Relaxed structures: Pmc21 AlInN2(110) [wurtzite (10-10)] on Pnnm CaCl2(100)

3 cells of AlInN2(110) on 4 of CaCl2(100), with [1-10] along [010]; the film is strained by +2.9% and −2.5% in the plane and +0.3% along its normal. The learned potential PET-MAD placed the film on the substrate, for up to three pairs of terminations. DFT then relaxed up to 6 Å on each side of the interface, with the rest of the substrate held and the rest of the film rigid, and the same atoms of each slab alone.

The interface (42 Al, 24 Ca, 48 Cl, 42 In and 84 N atoms), relaxed in r2SCAN+rVV10:
240
Lattice="0 6.4713 0 -16.5697 0 0 0 0 51.2" pbc="T T F"
Cl -12.43 2.683 6.534
Cl -8.288 2.683 6.534
Cl -4.146 2.683 6.534
Cl -0.003 2.683 6.534
Ca -14.502 3.172 8.105
Ca -10.359 3.172 8.105
Ca -6.217 3.172 8.105
Ca -2.074 3.172 8.105
Cl -12.429 4.245 9.62
Cl -8.287 4.245 9.62
Cl -4.144 4.245 9.62
Cl -0.002 4.245 9.62
Cl -14.5 0.932 9.659
Cl -10.358 0.932 9.659
Cl -6.215 0.932 9.659
Cl -2.073 0.932 9.659
Ca -12.43 6.452 11.202
Ca -8.287 6.452 11.202
Ca -4.145 6.452 11.202
Ca -0.002 6.452 11.202
Cl -14.498 5.391 12.627
Cl -10.356 5.391 12.627
Cl -6.214 5.391 12.627
Cl -2.071 5.391 12.627
Cl -12.427 2.155 12.883
Cl -8.285 2.155 12.883
Cl -4.142 2.155 12.883
Cl 0 2.155 12.883
Ca -14.498 3.236 14.306
Ca -10.356 3.236 14.306
Ca -6.214 3.236 14.306
Ca -2.071 3.236 14.306
Cl -12.427 4.316 15.729
Cl -8.285 4.316 15.729
Cl -4.142 4.316 15.729
Cl 0 4.316 15.729
Cl -14.498 1.081 15.985
Cl -10.356 1.081 15.985
Cl -6.214 1.081 15.985
Cl -2.071 1.081 15.985
Ca -12.427 0 17.408
Ca -8.285 0 17.408
Ca -4.142 0 17.408
Ca 0 0 17.408
Cl -14.498 5.391 18.831
Cl -10.356 5.391 18.831
Cl -6.214 5.391 18.831
Cl -2.071 5.391 18.831
Cl -12.427 2.155 19.087
Cl -8.285 2.155 19.087
Cl -4.142 2.155 19.087
Cl 0 2.155 19.087
Ca -1.996 3.121 20.451
Ca -10.385 3.293 20.463
Ca -14.538 3.398 20.603
Ca -6.434 3.469 20.744
Cl -3.981 4.541 21.241
Cl -8.606 4.782 21.545
Cl -0.095 4.471 21.915
Cl -12.434 4.245 22.061
Cl -6.586 1.373 22.51
Cl -2.182 1.435 22.722
Ca -4.414 6.447 22.815
Cl -6.133 4.527 23.55
Cl -9.942 1.264 23.998
Cl -14.851 1.465 24.041
Ca -0.69 6.354 24.562
Cl -9.426 4.482 24.712
Cl -14.69 4.745 24.735
Cl -3.186 4.984 24.738
Ca -12.372 6.43 24.713
Ca -7.496 6.438 24.766
N -0.964 1.613 26.502
N -12.129 1.623 26.598
N -6.603 1.657 26.552
In -15.419 1.795 26.572
In -10.033 1.798 26.559
In -4.53 1.807 26.71
N -11.794 5.277 26.685
N -6.226 5.306 26.653
N -0.648 5.257 26.663
Al -9.985 5.011 26.801
Al -4.409 5.092 26.773
Al -15.413 5.03 26.86
N -8.999 0.056 27.347
N -3.489 0.113 27.434
In -7.15 3.544 27.401
In -1.543 3.471 27.381
N -14.528 0.072 27.477
Al -1.544 0.171 27.537
In -12.641 3.493 27.455
Al -12.63 0.168 27.646
Al -7.08 0.175 27.618
N -3.766 3.548 27.634
N -14.816 3.486 27.704
N -9.334 3.485 27.686
N -6.583 0.13 29.439
N -1.077 0.117 29.401
In -15.46 0.192 29.433
In -9.9 0.189 29.394
In -4.385 0.193 29.44
N -12.086 0.113 29.455
Al -15.432 3.461 29.51
Al -9.912 3.461 29.507
Al -4.383 3.486 29.485
N -11.808 3.612 29.503
N -6.285 3.624 29.463
N -0.766 3.608 29.472
N -14.57 4.933 30.314
N -9.04 4.935 30.302
N -3.519 4.937 30.307
In -12.678 1.915 30.444
In -7.152 1.938 30.438
In -1.627 1.916 30.43
Al -12.657 5.038 30.388
Al -7.132 5.043 30.377
Al -1.606 5.04 30.364
N -14.877 1.943 30.515
N -9.347 1.938 30.502
N -3.832 1.964 30.497
N -12.115 4.988 32.223
N -6.591 4.988 32.223
N -1.068 4.988 32.223
Al -15.433 1.882 32.336
Al -9.91 1.882 32.336
Al -4.386 1.882 32.336
In -15.435 5.056 32.267
In -9.912 5.056 32.267
In -4.388 5.056 32.267
N -11.817 2.013 32.402
N -6.293 2.013 32.402
N -0.77 2.013 32.402
N -14.578 3.332 33.178
N -9.055 3.332 33.178
N -3.532 3.332 33.178
Al -12.671 3.462 33.244
Al -7.148 3.462 33.244
Al -1.625 3.462 33.244
In -12.673 0.289 33.313
In -7.15 0.289 33.313
In -1.627 0.289 33.313
N -14.875 0.357 33.357
N -9.351 0.357 33.357
N -3.828 0.357 33.357
N -12.115 3.399 35.087
N -6.591 3.399 35.087
N -1.068 3.399 35.087
In -15.435 3.466 35.131
In -9.912 3.466 35.131
In -4.388 3.466 35.131
Al -15.433 0.292 35.2
Al -9.91 0.292 35.2
Al -4.386 0.292 35.2
N -11.817 0.423 35.266
N -6.293 0.423 35.266
N -0.77 0.423 35.266
N -14.578 1.742 36.041
N -9.055 1.742 36.041
N -3.532 1.742 36.041
Al -12.671 1.872 36.107
Al -7.148 1.872 36.107
Al -1.625 1.872 36.107
N -14.875 5.239 36.221
In -12.673 5.17 36.177
N -9.351 5.239 36.221
In -7.15 5.17 36.177
N -3.828 5.239 36.221
In -1.627 5.17 36.177
N -12.115 1.809 37.95
N -6.591 1.809 37.95
N -1.068 1.809 37.95
In -15.435 1.877 37.995
In -9.912 1.877 37.995
In -4.388 1.877 37.995
Al -15.433 5.174 38.063
Al -9.91 5.174 38.063
Al -4.386 5.174 38.063
N -11.817 5.305 38.129
N -6.293 5.305 38.129
N -0.77 5.305 38.129
N -14.578 0.153 38.905
N -9.055 0.153 38.905
N -3.532 0.153 38.905
Al -12.671 0.283 38.971
Al -7.148 0.283 38.971
Al -1.625 0.283 38.971
In -12.673 3.581 39.041
In -7.15 3.581 39.041
In -1.627 3.581 39.041
N -14.875 3.649 39.084
N -9.351 3.649 39.084
N -3.828 3.649 39.084
N -12.1 0.225 40.805
N -6.577 0.225 40.805
N -1.053 0.225 40.805
In -15.418 0.28 40.88
In -9.895 0.28 40.88
In -4.372 0.28 40.88
Al -15.409 3.592 40.929
Al -9.886 3.592 40.929
Al -4.363 3.592 40.929
N -11.802 3.704 40.999
N -6.279 3.704 40.999
N -0.755 3.704 40.999
N -14.559 5.033 41.778
N -9.036 5.033 41.778
N -3.512 5.033 41.778
Al -12.67 5.176 41.783
Al -7.146 5.176 41.783
Al -1.623 5.176 41.783
In -12.689 1.977 41.855
In -7.166 1.977 41.855
In -1.643 1.977 41.855
N -14.881 2.064 41.928
N -9.357 2.064 41.928
N -3.834 2.064 41.928
N -12.049 5.139 43.645
N -6.526 5.139 43.645
N -1.003 5.139 43.645
Al -15.373 2.012 43.845
Al -9.849 2.012 43.845
Al -4.326 2.012 43.845
In -15.39 5.125 43.823
In -9.867 5.125 43.823
In -4.344 5.125 43.823
N -11.771 2.114 43.913
N -6.247 2.114 43.913
N -0.724 2.114 43.913
Al -12.772 3.592 44.323
Al -7.248 3.592 44.323
Al -1.725 3.592 44.323
In -12.807 0.413 44.611
In -7.284 0.413 44.611
In -1.761 0.413 44.611
N -14.502 3.427 44.621
N -8.979 3.427 44.621
N -3.456 3.427 44.621
N -14.839 0.462 44.673
N -9.315 0.462 44.673
N -3.792 0.462 44.673

The strained slab of Pmc21 AlInN2(110) [wurtzite (10-10)] alone (42 Al, 42 In and 84 N atoms), relaxed in r2SCAN+rVV10:
168
Lattice="0 6.4713 0 -16.5697 0 0 0 0 32" pbc="T T F"
N -12.081 1.717 6.983
N -6.558 1.717 6.983
N -1.034 1.717 6.983
In -15.57 1.76 7.027
In -10.046 1.76 7.027
In -4.523 1.76 7.027
N -11.737 5.226 7.017
N -6.214 5.226 7.017
N -0.691 5.226 7.017
Al -15.534 5.054 7.327
Al -10.011 5.054 7.327
Al -4.488 5.054 7.327
N -14.53 0.063 7.739
N -9.007 0.063 7.739
N -3.483 0.063 7.739
Al -12.609 0.163 7.8
Al -7.086 0.163 7.8
Al -1.562 0.163 7.8
In -12.637 3.53 7.824
In -7.113 3.53 7.824
In -1.59 3.53 7.824
N -14.816 3.502 8.008
N -9.293 3.502 8.008
N -3.77 3.502 8.008
N -12.118 0.111 9.725
N -6.595 0.111 9.725
N -1.071 0.111 9.725
In -15.453 0.197 9.786
In -9.93 0.197 9.786
In -4.407 0.197 9.786
Al -15.43 3.467 9.866
Al -9.906 3.467 9.866
Al -4.383 3.467 9.866
N -11.791 3.618 9.875
N -6.268 3.618 9.875
N -0.745 3.618 9.875
N -14.562 4.94 10.649
N -9.039 4.94 10.649
N -3.515 4.94 10.649
Al -12.648 5.054 10.718
Al -7.124 5.054 10.718
Al -1.601 5.054 10.718
N -14.863 1.947 10.85
In -12.659 1.9 10.769
N -9.339 1.947 10.85
In -7.136 1.9 10.769
N -3.816 1.947 10.85
In -1.613 1.9 10.769
N -12.113 4.999 12.568
N -6.59 4.999 12.568
N -1.067 4.999 12.568
In -15.433 5.067 12.612
In -9.91 5.067 12.612
In -4.387 5.067 12.612
Al -15.432 1.893 12.681
Al -9.908 1.893 12.681
Al -4.385 1.893 12.681
N -11.815 2.024 12.747
N -6.292 2.024 12.747
N -0.769 2.024 12.747
N -14.577 3.343 13.523
N -9.054 3.343 13.523
N -3.531 3.343 13.523
Al -12.67 3.473 13.589
Al -7.146 3.473 13.589
Al -1.623 3.473 13.589
In -12.672 0.3 13.659
In -7.148 0.3 13.659
In -1.625 0.3 13.659
N -14.873 0.368 13.702
N -9.35 0.368 13.702
N -3.827 0.368 13.702
N -12.113 3.41 15.432
N -6.59 3.41 15.432
N -1.067 3.41 15.432
Al -15.432 0.303 15.545
Al -9.908 0.303 15.545
Al -4.385 0.303 15.545
In -15.433 3.477 15.476
In -9.91 3.477 15.476
In -4.387 3.477 15.476
N -11.815 0.434 15.611
N -6.292 0.434 15.611
N -0.769 0.434 15.611
N -14.577 1.753 16.387
N -9.054 1.753 16.387
N -3.531 1.753 16.387
Al -12.67 1.883 16.453
Al -7.146 1.883 16.453
Al -1.623 1.883 16.453
In -12.672 5.181 16.522
In -7.148 5.181 16.522
In -1.625 5.181 16.522
N -14.873 5.25 16.566
N -9.35 5.25 16.566
N -3.827 5.25 16.566
N -12.113 1.82 18.296
N -6.59 1.82 18.296
N -1.067 1.82 18.296
In -15.433 1.888 18.34
In -9.91 1.888 18.34
In -4.387 1.888 18.34
Al -15.432 5.185 18.409
Al -9.908 5.185 18.409
Al -4.385 5.185 18.409
N -11.815 5.316 18.475
N -6.292 5.316 18.475
N -0.769 5.316 18.475
N -14.577 0.164 19.25
N -9.054 0.164 19.25
N -3.531 0.164 19.25
Al -12.67 0.294 19.316
Al -7.146 0.294 19.316
Al -1.623 0.294 19.316
In -12.672 3.592 19.386
In -7.148 3.592 19.386
In -1.625 3.592 19.386
N -14.873 3.66 19.43
N -9.35 3.66 19.43
N -3.827 3.66 19.43
N -12.098 0.236 21.151
N -6.575 0.236 21.151
N -1.052 0.236 21.151
In -15.417 0.291 21.225
In -9.893 0.291 21.225
In -4.37 0.291 21.225
Al -15.408 3.603 21.275
Al -9.885 3.603 21.275
Al -4.362 3.603 21.275
N -11.801 3.715 21.344
N -6.277 3.715 21.344
N -0.754 3.715 21.344
N -14.558 5.044 22.123
N -9.034 5.044 22.123
N -3.511 5.044 22.123
Al -12.668 5.187 22.128
Al -7.145 5.187 22.128
Al -1.622 5.187 22.128
In -12.688 1.988 22.201
In -7.164 1.988 22.201
In -1.641 1.988 22.201
N -14.879 2.075 22.273
N -9.356 2.075 22.273
N -3.833 2.075 22.273
N -12.048 5.151 23.99
N -6.525 5.151 23.99
N -1.001 5.151 23.99
Al -15.371 2.023 24.191
Al -9.848 2.023 24.191
Al -4.325 2.023 24.191
In -15.389 5.136 24.168
In -9.866 5.136 24.168
In -4.343 5.136 24.168
N -11.769 2.125 24.258
N -6.246 2.125 24.258
N -0.723 2.125 24.258
Al -12.77 3.603 24.669
Al -7.247 3.603 24.669
Al -1.724 3.603 24.669
In -12.806 0.424 24.957
In -7.283 0.424 24.957
In -1.759 0.424 24.957
N -14.837 0.473 25.018
N -9.314 0.473 25.018
N -3.791 0.473 25.018
N -14.501 3.438 24.966
N -8.977 3.438 24.966
N -3.454 3.438 24.966
